Relaxed structures: P63/mmc Pt2Si3(0001) on P63/mmc CuScO2(10-10)

6 cells of Pt2Si3(0001) on 2 of CuScO2(10-10), with [1-100] along [1-210]; the film is strained by −2.8% and −5.0% in the plane and +3.2% along its normal. The learned potential PET-MAD placed the film on the substrate, for up to three pairs of terminations. DFT then relaxed up to 6 Å on each side of the interface, with the rest of the substrate held and the rest of the film rigid, and the same atoms of each slab alone.

The interface (28 Cu, 56 O, 24 Pt, 28 Sc and 36 Si atoms), relaxed in r2SCAN+rVV10:
172
Lattice="6.4243 0 0 0 11.3781 0 0 0 44.8" pbc="T T F"
O 1.606 1.024 7.094
O 4.818 1.024 7.094
Cu 1.605 2.839 7.135
Cu 4.817 2.839 7.135
O 1.598 4.655 7.103
O 4.81 4.655 7.103
Sc 3.211 0.205 7.968
Sc 6.424 0.205 7.968
Sc 3.204 5.48 7.97
Sc 6.416 5.48 7.97
O 1.606 6.707 8.823
O 4.818 6.707 8.823
O 1.609 10.358 8.825
O 4.822 10.358 8.825
Cu 1.608 8.532 8.966
Cu 4.82 8.532 8.966
O 0.001 1.018 9.829
O 3.213 1.018 9.829
Cu 0 2.844 9.833
Cu 3.212 2.844 9.833
O 3.21 4.671 9.832
O 6.422 4.671 9.832
Sc 1.604 5.744 10.703
Sc 4.816 5.744 10.703
Sc 1.607 11.324 10.702
Sc 4.819 11.324 10.702
O 3.211 6.718 11.639
O 6.423 6.718 11.639
Cu 0 8.534 11.608
Cu 3.212 8.534 11.608
O 0.001 10.351 11.638
O 3.213 10.351 11.638
O 1.606 1.02 12.541
O 4.818 1.02 12.541
Cu 1.606 2.845 12.541
Cu 4.818 2.845 12.541
O 1.606 4.669 12.541
O 4.818 4.669 12.541
Sc 0 0 13.468
Sc 3.212 0 13.468
Sc 0 5.689 13.468
Sc 3.212 5.689 13.468
O 1.606 6.709 14.395
O 4.818 6.709 14.395
Cu 1.606 8.534 14.395
Cu 4.818 8.534 14.395
O 1.606 10.358 14.395
O 4.818 10.358 14.395
O 0 1.02 15.322
O 3.212 1.02 15.322
Cu 0 2.845 15.322
Cu 3.212 2.845 15.322
O 0 4.669 15.322
O 3.212 4.669 15.322
Sc 1.606 0 16.25
Sc 4.818 0 16.25
Sc 1.606 5.689 16.25
Sc 4.818 5.689 16.25
O 0 6.709 17.177
O 3.212 6.709 17.177
Cu 0 8.534 17.177
Cu 3.212 8.534 17.177
O 0 10.358 17.177
O 3.212 10.358 17.177
O 1.606 1.02 18.104
O 4.818 1.02 18.104
Cu 1.606 2.845 18.104
Cu 4.818 2.845 18.104
O 1.606 4.669 18.104
O 4.818 4.669 18.104
Sc 0 0 19.031
Sc 3.212 0 19.031
Sc 0 5.689 19.031
Sc 3.212 5.689 19.031
O 1.606 6.709 19.959
O 4.818 6.709 19.959
Cu 1.606 8.534 19.959
Cu 4.818 8.534 19.959
O 1.606 10.358 19.959
O 4.818 10.358 19.959
Cu 3.213 2.85 20.764
Cu 6.423 2.852 20.768
O 0.013 1.026 20.858
O 3.212 1.026 20.862
O 3.214 4.676 20.871
O 6.41 4.678 20.877
Sc 4.831 0.053 21.802
Sc 1.604 5.644 21.813
Sc 4.802 5.711 21.807
Sc 1.607 11.367 21.792
O 0.019 6.665 22.836
O 3.174 6.685 22.83
Cu 3.233 8.541 22.836
O 3.248 10.395 22.775
O 6.409 10.371 22.795
Cu 6.401 8.521 22.911
O 1.608 1.116 23.496
O 4.793 4.579 23.51
O 4.857 1.175 23.565
O 1.6 4.478 23.559
Sc 3.192 0.296 24.461
Cu 1.245 2.811 24.512
Sc 6.385 5.343 24.501
Sc 0.039 0.212 24.554
Cu 4.696 2.847 24.564
Sc 3.217 5.434 24.561
Cu 4.787 8.748 25.017
O 1.686 10.355 25.228
O 4.769 6.813 25.338
Cu 0.796 8.174 25.353
O 4.748 10.642 25.426
O 1.535 6.242 25.498
Si 0.857 2.217 26.664
Si 4.129 3.395 26.679
Si 1.497 9.871 26.829
Si 4.674 7.259 27.022
Si 4.513 11.063 27.093
Si 1.343 5.86 27.163
Pt 2.975 1.526 27.72
Pt 6.212 4.072 27.801
Pt 0.253 0.203 27.904
Pt 0.41 7.934 27.867
Pt 3.529 5.381 27.959
Pt 3.425 9.162 27.98
Si 5.289 2.003 28.825
Si 2.087 3.566 28.795
Si 2.357 7.374 29.324
Si 5.543 9.513 29.268
Si 2.293 11.247 29.419
Si 5.489 5.606 29.53
Pt 3.489 1.809 30.557
Pt 0.305 3.67 30.591
Pt 0.13 7.47 30.6
Pt 3.331 5.586 30.704
Pt 3.375 9.414 30.682
Pt 0.14 11.264 30.662
Si 1.285 1.771 31.594
Si 4.502 3.693 31.577
Si 1.171 5.593 31.648
Si 4.403 7.499 31.623
Si 1.185 9.373 31.621
Si 4.415 11.317 31.641
Si 3.365 1.808 33.078
Si 0.152 3.705 33.078
Si 3.365 5.601 33.078
Si 0.152 7.497 33.078
Si 3.365 9.394 33.078
Si 0.152 11.29 33.078
Pt 1.198 1.809 34.071
Pt 4.41 3.705 34.071
Pt 1.198 5.602 34.071
Pt 4.41 7.498 34.071
Pt 1.198 9.394 34.071
Pt 4.41 11.291 34.071
Si 5.467 1.807 35.467
Si 2.255 3.704 35.467
Si 5.467 5.6 35.467
Si 2.255 7.496 35.467
Si 5.467 9.393 35.467
Si 2.255 11.289 35.467
Pt 1.22 1.805 36.844
Pt 4.432 3.701 36.844
Pt 1.22 5.598 36.844
Pt 4.432 7.494 36.844
Pt 1.22 9.39 36.844
Pt 4.432 11.287 36.844
Si 3.382 1.806 37.698
Si 0.17 3.702 37.698
Si 3.382 5.598 37.698
Si 0.17 7.495 37.698
Si 3.382 9.391 37.698
Si 0.17 11.287 37.698

The strained slab of P63/mmc Pt2Si3(0001) alone (24 Pt and 36 Si atoms), relaxed in r2SCAN+rVV10:
60
Lattice="6.4243 0 0 0 11.3781 0 0 0 25.6" pbc="T T F"
Si 0.916 9.37 6.89
Si 4.332 3.678 8.139
Si 4.262 7.648 8.121
Si 4.263 11.084 8.121
Si 1.056 1.599 8.168
Si 1.053 5.758 8.168
Pt 2.693 9.367 8.531
Pt 0.113 7.89 8.665
Pt 0.113 10.847 8.671
Pt 0.129 3.678 8.827
Pt 3.316 1.708 8.874
Pt 3.313 5.647 8.875
Si 5.534 1.729 10.115
Si 5.53 5.616 10.121
Si 2.239 7.542 10.149
Si 2.338 3.674 10.21
Si 2.242 11.187 10.155
Si 5.56 9.362 10.414
Pt 0.146 3.67 11.544
Pt 0.169 7.397 11.518
Pt 3.386 9.36 11.465
Pt 0.168 11.325 11.521
Pt 3.381 1.793 11.583
Pt 3.383 5.546 11.584
Si 1.212 1.8 12.548
Si 4.429 3.67 12.531
Si 1.212 5.543 12.546
Si 4.411 7.473 12.525
Si 1.195 9.36 12.502
Si 4.41 11.247 12.525
Si 3.353 1.777 13.979
Si 0.141 3.673 13.979
Si 3.353 5.569 13.979
Si 0.141 7.465 13.979
Si 3.353 9.362 13.979
Si 0.141 11.258 13.979
Pt 1.187 1.777 14.972
Pt 4.399 3.673 14.972
Pt 1.187 5.57 14.972
Pt 4.399 7.466 14.972
Pt 1.187 9.362 14.972
Pt 4.399 11.259 14.972
Si 5.456 1.775 16.368
Si 2.244 3.671 16.368
Si 5.456 5.568 16.368
Si 2.244 7.464 16.368
Si 5.456 9.361 16.368
Si 2.244 11.257 16.368
Pt 1.209 1.773 17.745
Pt 4.421 3.669 17.745
Pt 1.209 5.566 17.745
Pt 4.421 7.462 17.745
Pt 1.209 9.358 17.745
Pt 4.421 11.255 17.745
Si 3.371 1.774 18.599
Si 0.159 3.67 18.599
Si 3.371 5.566 18.599
Si 0.159 7.463 18.599
Si 3.371 9.359 18.599
Si 0.159 11.255 18.599

The interface (28 Cu, 56 O, 24 Pt, 28 Sc and 36 Si atoms), relaxed in r2SCAN+rVV10:
172
Lattice="6.4243 0 0 0 11.3781 0 0 0 44.8" pbc="T T F"
O 1.606 1.024 7.191
O 4.818 1.024 7.191
Cu 1.605 2.839 7.232
Cu 4.817 2.839 7.232
O 1.598 4.655 7.2
O 4.81 4.655 7.2
Sc 3.211 0.205 8.065
Sc 6.424 0.205 8.065
Sc 3.204 5.48 8.067
Sc 6.416 5.48 8.067
O 1.606 6.707 8.921
O 4.818 6.707 8.921
O 1.609 10.358 8.922
O 4.822 10.358 8.922
Cu 1.608 8.532 9.063
Cu 4.82 8.532 9.063
O 0.001 1.018 9.927
O 3.213 1.018 9.927
Cu 0 2.844 9.93
Cu 3.212 2.844 9.93
O 3.21 4.671 9.929
O 6.422 4.671 9.929
Sc 1.604 5.744 10.8
Sc 4.816 5.744 10.8
Sc 1.607 11.324 10.799
Sc 4.819 11.324 10.799
O 3.211 6.718 11.736
O 6.423 6.718 11.736
Cu 0 8.534 11.705
Cu 3.212 8.534 11.705
O 0.001 10.351 11.736
O 3.213 10.351 11.736
O 1.606 1.02 12.638
O 4.818 1.02 12.638
Cu 1.606 2.845 12.638
Cu 4.818 2.845 12.638
O 1.606 4.669 12.638
O 4.818 4.669 12.638
Sc 0 0 13.565
Sc 3.212 0 13.565
Sc 0 5.689 13.565
Sc 3.212 5.689 13.565
O 1.606 6.709 14.492
O 4.818 6.709 14.492
Cu 1.606 8.534 14.492
Cu 4.818 8.534 14.492
O 1.606 10.358 14.492
O 4.818 10.358 14.492
O 0 1.02 15.419
O 3.212 1.02 15.419
Cu 0 2.845 15.419
Cu 3.212 2.845 15.419
O 0 4.669 15.419
O 3.212 4.669 15.419
Sc 1.606 0 16.347
Sc 4.818 0 16.347
Sc 1.606 5.689 16.347
Sc 4.818 5.689 16.347
O 0 6.709 17.274
O 3.212 6.709 17.274
Cu 0 8.534 17.274
Cu 3.212 8.534 17.274
O 0 10.358 17.274
O 3.212 10.358 17.274
O 1.606 1.02 18.201
O 4.818 1.02 18.201
Cu 1.606 2.845 18.201
Cu 4.818 2.845 18.201
O 1.606 4.669 18.201
O 4.818 4.669 18.201
Sc 0 0 19.129
Sc 3.212 0 19.129
Sc 0 5.689 19.129
Sc 3.212 5.689 19.129
O 1.606 6.709 20.056
O 4.818 6.709 20.056
Cu 1.606 8.534 20.056
Cu 4.818 8.534 20.056
O 1.606 10.358 20.056
O 4.818 10.358 20.056
Cu 0.002 2.844 20.865
Cu 3.209 2.841 20.86
O 3.212 1.018 20.966
O 6.414 1.021 20.966
O 0.01 4.667 20.963
O 3.211 4.666 20.957
Sc 1.592 0.057 21.907
Sc 4.82 5.616 21.91
Sc 1.616 5.718 21.894
Sc 4.819 11.351 21.894
O 3.257 6.675 22.91
O 6.396 6.662 22.897
Cu 3.223 8.527 22.942
Cu 6.422 8.52 22.934
O 0.023 10.374 22.892
O 3.173 10.382 22.892
O 4.803 1.063 23.605
O 1.639 4.605 23.571
O 1.598 1.179 23.706
O 4.817 4.472 23.706
Sc 3.227 0.271 24.574
Sc 0.05 5.367 24.601
Sc 3.176 5.403 24.646
Sc 6.375 0.246 24.666
Cu 5.158 2.812 24.69
Cu 1.45 2.858 24.737
Cu 4.847 8.289 25.015
Cu 1.597 8.738 24.997
O 1.606 6.849 25.413
O 4.807 10.189 25.411
O 4.859 6.414 25.505
O 1.63 10.605 25.497
Si 5.171 2.063 26.842
Si 1.836 3.659 26.845
Si 1.755 7.378 27.066
Si 4.97 9.69 27.068
Si 1.801 11.148 27.136
Si 5 5.909 27.158
Pt 2.957 1.766 27.973
Pt 6.108 0.131 28.126
Pt 6.15 3.928 28.096
Pt 2.873 5.564 28.137
Pt 6.085 7.737 28.183
Pt 2.879 9.336 28.187
Si 0.786 2.015 29.119
Si 3.968 3.677 29.133
Si 0.721 5.796 29.229
Si 3.939 11.296 29.198
Si 3.926 7.476 29.259
Si 0.717 9.592 29.256
Si 2.879 1.861 30.503
Si 6.075 0.089 30.601
Si 6.077 3.839 30.566
Si 2.858 5.618 30.612
Si 6.069 7.649 30.649
Si 2.86 9.439 30.647
Pt 0.724 1.949 31.624
Pt 3.919 3.752 31.634
Pt 3.904 -0.001 31.652
Pt 0.686 5.714 31.668
Pt 3.893 7.55 31.687
Pt 0.681 9.542 31.684
Si 1.757 0.007 33.023
Si 4.969 1.903 33.023
Si 1.757 3.8 33.023
Si 4.969 5.696 33.023
Si 1.757 7.593 33.023
Si 4.969 9.489 33.023
Pt 3.921 0.004 34.408
Pt 0.709 1.9 34.408
Pt 3.921 3.797 34.408
Pt 0.709 5.693 34.408
Pt 3.921 7.589 34.408
Pt 0.709 9.486 34.408
Si 6.083 0.004 35.296
Si 2.871 1.9 35.296
Si 6.083 3.797 35.296
Si 2.871 5.693 35.296
Si 6.083 7.589 35.296
Si 2.871 9.486 35.296
Si 3.912 0.005 36.916
Si 0.7 1.901 36.916
Si 3.912 3.797 36.916
Si 0.7 5.694 36.916
Si 3.912 7.59 36.916
Si 0.7 9.486 36.916
Pt 6.077 0.007 37.668
Pt 2.865 1.903 37.668
Pt 6.077 3.8 37.668
Pt 2.865 5.696 37.668
Pt 6.077 7.592 37.668
Pt 2.865 9.489 37.668

The strained slab of P63/mmc Pt2Si3(0001) alone (24 Pt and 36 Si atoms), relaxed in r2SCAN+rVV10:
60
Lattice="6.4243 0 0 0 11.3781 0 0 0 24" pbc="T T F"
Si 1.849 -0.001 6.728
Si 5.061 1.896 6.728
Si 1.849 3.792 6.728
Si 5.061 5.688 6.728
Si 1.849 7.585 6.728
Si 5.061 9.481 6.728
Pt 6.113 -0.001 7.721
Pt 2.901 1.896 7.721
Pt 6.113 3.792 7.721
Pt 2.901 5.688 7.721
Pt 6.113 7.585 7.722
Pt 2.901 9.481 7.721
Si 0.727 1.895 8.802
Si 3.939 3.791 8.801
Si 0.727 5.688 8.802
Si 3.939 7.584 8.801
Si 0.727 9.48 8.802
Si 3.939 11.377 8.802
Si 2.861 1.893 10.205
Si 6.073 3.789 10.205
Si 2.861 5.686 10.205
Si 6.073 7.582 10.205
Si 2.861 9.478 10.205
Si 6.073 11.375 10.205
Pt 0.689 1.892 11.233
Pt 3.901 3.789 11.233
Pt 0.689 5.685 11.233
Pt 3.901 7.581 11.233
Pt 0.689 9.478 11.233
Pt 3.901 11.374 11.233
Si 4.967 1.891 12.605
Si 1.755 3.787 12.605
Si 4.967 5.684 12.605
Si 1.755 7.58 12.605
Si 4.967 9.476 12.605
Si 1.755 11.373 12.605
Pt 0.707 1.888 13.99
Pt 3.919 3.784 13.99
Pt 0.707 5.681 13.99
Pt 3.919 7.577 13.99
Pt 0.707 9.473 13.99
Pt 3.919 11.37 13.99
Si 2.87 1.888 14.878
Si 6.082 3.784 14.878
Si 2.87 5.68 14.878
Si 6.082 7.577 14.878
Si 2.87 9.473 14.878
Si 6.082 11.369 14.878
Si 0.698 1.888 16.497
Si 3.91 3.785 16.497
Si 0.698 5.681 16.497
Si 3.91 7.577 16.497
Si 0.698 9.474 16.497
Si 3.91 11.37 16.497
Pt 2.863 1.891 17.25
Pt 6.075 3.787 17.25
Pt 2.863 5.683 17.25
Pt 6.075 7.58 17.25
Pt 2.863 9.476 17.25
Pt 6.075 11.373 17.25

The interface (28 Cu, 56 O, 24 Pt, 28 Sc and 36 Si atoms), relaxed in r2SCAN+rVV10:
172
Lattice="6.4243 0 0 0 11.3781 0 0 0 44.8" pbc="T T F"
O 1.606 1.024 7.011
O 4.818 1.024 7.011
O 1.598 4.655 7.019
O 4.81 4.655 7.019
Cu 1.605 2.839 7.051
Cu 4.817 2.839 7.051
Sc 3.211 0.205 7.884
Sc 6.424 0.205 7.884
Sc 3.204 5.48 7.886
Sc 6.416 5.48 7.886
O 1.606 6.707 8.74
O 4.818 6.707 8.74
O 1.609 10.358 8.742
O 4.822 10.358 8.742
Cu 1.608 8.532 8.882
Cu 4.82 8.532 8.882
O 0.001 1.018 9.746
O 3.213 1.018 9.746
Cu 0 2.844 9.749
Cu 3.212 2.844 9.749
O 3.21 4.671 9.749
O 6.422 4.671 9.749
Sc 1.604 5.744 10.62
Sc 4.816 5.744 10.62
Sc 1.607 11.324 10.619
Sc 4.819 11.324 10.619
Cu 0 8.534 11.525
Cu 3.212 8.534 11.525
O 3.211 6.718 11.555
O 6.423 6.718 11.555
O 0.001 10.351 11.555
O 3.213 10.351 11.555
O 1.606 1.02 12.457
O 4.818 1.02 12.457
Cu 1.606 2.845 12.457
Cu 4.818 2.845 12.457
O 1.606 4.669 12.457
O 4.818 4.669 12.457
Sc 0 0 13.384
Sc 3.212 0 13.384
Sc 0 5.689 13.384
Sc 3.212 5.689 13.384
O 1.606 6.709 14.312
O 4.818 6.709 14.312
Cu 1.606 8.534 14.312
Cu 4.818 8.534 14.312
O 1.606 10.358 14.312
O 4.818 10.358 14.312
O 0 1.02 15.239
O 3.212 1.02 15.239
Cu 0 2.845 15.239
Cu 3.212 2.845 15.239
O 0 4.669 15.239
O 3.212 4.669 15.239
Sc 1.606 0 16.166
Sc 4.818 0 16.166
Sc 1.606 5.689 16.166
Sc 4.818 5.689 16.166
O 0 6.709 17.093
O 3.212 6.709 17.093
Cu 0 8.534 17.093
Cu 3.212 8.534 17.093
O 0 10.358 17.093
O 3.212 10.358 17.093
O 1.606 1.02 18.021
O 4.818 1.02 18.021
Cu 1.606 2.845 18.021
Cu 4.818 2.845 18.021
O 1.606 4.669 18.021
O 4.818 4.669 18.021
Sc 0 0 18.948
Sc 3.212 0 18.948
Sc 0 5.689 18.948
Sc 3.212 5.689 18.948
O 1.606 6.709 19.875
O 4.818 6.709 19.875
Cu 1.606 8.534 19.875
Cu 4.818 8.534 19.875
O 1.606 10.358 19.875
O 4.818 10.358 19.875
Cu 0.006 2.844 20.65
Cu 3.218 2.846 20.65
O 0.013 1.036 20.769
O 3.213 1.038 20.77
O 0.001 4.652 20.771
O 3.225 4.654 20.77
Sc 1.615 0.04 21.704
Sc 4.826 0.096 21.712
Sc 1.614 5.595 21.712
Sc 4.827 5.651 21.704
O 0.034 6.685 22.619
O 3.198 6.676 22.637
O 3.246 10.384 22.619
O 6.411 10.393 22.638
Cu 0.013 8.538 22.681
Cu 3.225 8.531 22.68
O 1.625 1.088 23.496
O 4.836 4.605 23.496
O 4.845 1.165 23.56
O 1.633 4.527 23.561
Sc 0.025 0.039 24.423
Sc 3.211 0.033 24.415
Sc 0 5.659 24.415
Sc 3.237 5.654 24.423
Cu 1.662 2.78 24.52
Cu 4.866 2.913 24.516
Cu 1.634 8.461 25.049
Cu 4.848 8.61 25.049
O 4.827 6.801 25.121
O 1.614 10.27 25.121
O 1.62 6.647 25.21
O 4.832 10.425 25.211
Si 4.141 2.191 26.557
Si 0.932 3.505 26.559
Pt 1.949 1.539 27.035
Pt 5.162 4.155 27.034
Pt 1.358 5.744 27.308
Pt 4.567 11.33 27.308
Pt 4.967 7.26 27.37
Pt 1.755 9.814 27.37
Si 0.32 0.165 28.09
Si 3.534 5.529 28.09
Si 0.707 7.852 28.133
Si 3.918 9.221 28.133
Si 1.753 2.013 29.352
Si 4.967 3.683 29.351
Si 4.654 0.163 29.611
Si 1.443 5.535 29.611
Si 4.857 7.428 29.717
Si 1.644 9.647 29.716
Pt 0.51 0.204 30.543
Pt 3.724 5.493 30.543
Pt 3.748 2.067 30.629
Pt 0.536 3.632 30.63
Pt 0.638 7.617 30.606
Pt 3.849 9.459 30.606
Si 2.701 0.035 31.834
Si 5.914 5.662 31.835
Si 2.753 7.554 31.945
Si 5.965 9.519 31.945
Si 5.88 1.894 32.094
Si 2.668 3.802 32.095
Pt 0.528 0.002 33.323
Pt 3.74 1.898 33.323
Pt 0.528 3.795 33.323
Pt 3.74 5.691 33.323
Pt 0.528 7.587 33.323
Pt 3.74 9.484 33.323
Si 4.786 0.002 34.355
Si 1.573 1.899 34.355
Si 4.786 3.795 34.355
Si 1.573 5.691 34.355
Si 4.786 7.588 34.355
Si 1.573 9.484 34.355
Si 0.512 0.006 35.765
Si 3.724 1.903 35.765
Si 0.512 3.799 35.765
Si 3.724 5.696 35.765
Si 0.512 7.592 35.765
Si 3.724 9.488 35.765
Pt 4.766 0.005 36.854
Pt 1.554 1.901 36.854
Pt 4.766 3.798 36.854
Pt 1.554 5.694 36.854
Pt 4.766 7.59 36.854
Pt 1.554 9.487 36.854
Si 2.601 0.006 37.826
Si 5.813 1.903 37.826
Si 2.601 3.799 37.826
Si 5.813 5.695 37.826
Si 2.601 7.592 37.826
Si 5.813 9.488 37.826

The strained slab of P63/mmc Pt2Si3(0001) alone (24 Pt and 36 Si atoms), relaxed in r2SCAN+rVV10:
60
Lattice="6.4243 0 0 0 11.3781 0 0 0 25.6" pbc="T T F"
Si 4.096 2.32 7.249
Si 0.884 3.375 7.246
Pt 1.976 1.425 7.655
Pt 5.189 4.27 7.657
Pt 4.309 0.032 7.953
Pt 1.096 5.663 7.952
Pt 5.144 7.076 8.088
Pt 1.932 9.997 8.087
Si 0.146 0.102 8.403
Si 3.358 5.593 8.402
Si 0.875 7.969 8.564
Si 4.087 9.105 8.565
Si 1.801 1.956 9.918
Si 5.014 3.738 9.921
Si 4.748 0.163 10.249
Si 1.536 5.532 10.249
Si 4.902 7.42 10.374
Si 1.69 9.654 10.374
Pt 0.581 0.242 11.073
Pt 3.793 5.454 11.074
Pt 0.719 7.608 11.138
Pt 3.93 9.466 11.138
Pt 3.803 2.108 11.167
Pt 0.594 3.587 11.167
Si 2.756 0.044 12.407
Si 5.969 5.647 12.406
Si 2.817 7.565 12.51
Si 6.028 9.502 12.512
Si 5.924 1.894 12.677
Si 2.712 3.796 12.679
Pt 3.781 1.895 13.887
Pt 0.569 3.791 13.887
Pt 3.781 5.687 13.887
Pt 0.569 7.584 13.887
Pt 3.781 9.48 13.887
Pt 0.569 11.376 13.887
Si 1.614 1.895 14.919
Si 4.827 3.792 14.919
Si 1.614 5.688 14.919
Si 4.827 7.584 14.919
Si 1.614 9.48 14.919
Si 4.827 11.377 14.919
Si 0.553 0.003 16.329
Si 3.765 1.899 16.329
Si 0.553 3.796 16.329
Si 3.765 5.692 16.329
Si 0.553 7.588 16.329
Si 3.765 9.485 16.329
Pt 4.807 0.002 17.418
Pt 1.595 1.898 17.418
Pt 4.807 3.794 17.418
Pt 1.595 5.691 17.418
Pt 4.807 7.587 17.418
Pt 1.595 9.483 17.418
Si 2.642 0.003 18.39
Si 5.854 1.899 18.39
Si 2.642 3.795 18.39
Si 5.854 5.692 18.39
Si 2.642 7.588 18.39
Si 5.854 9.484 18.39
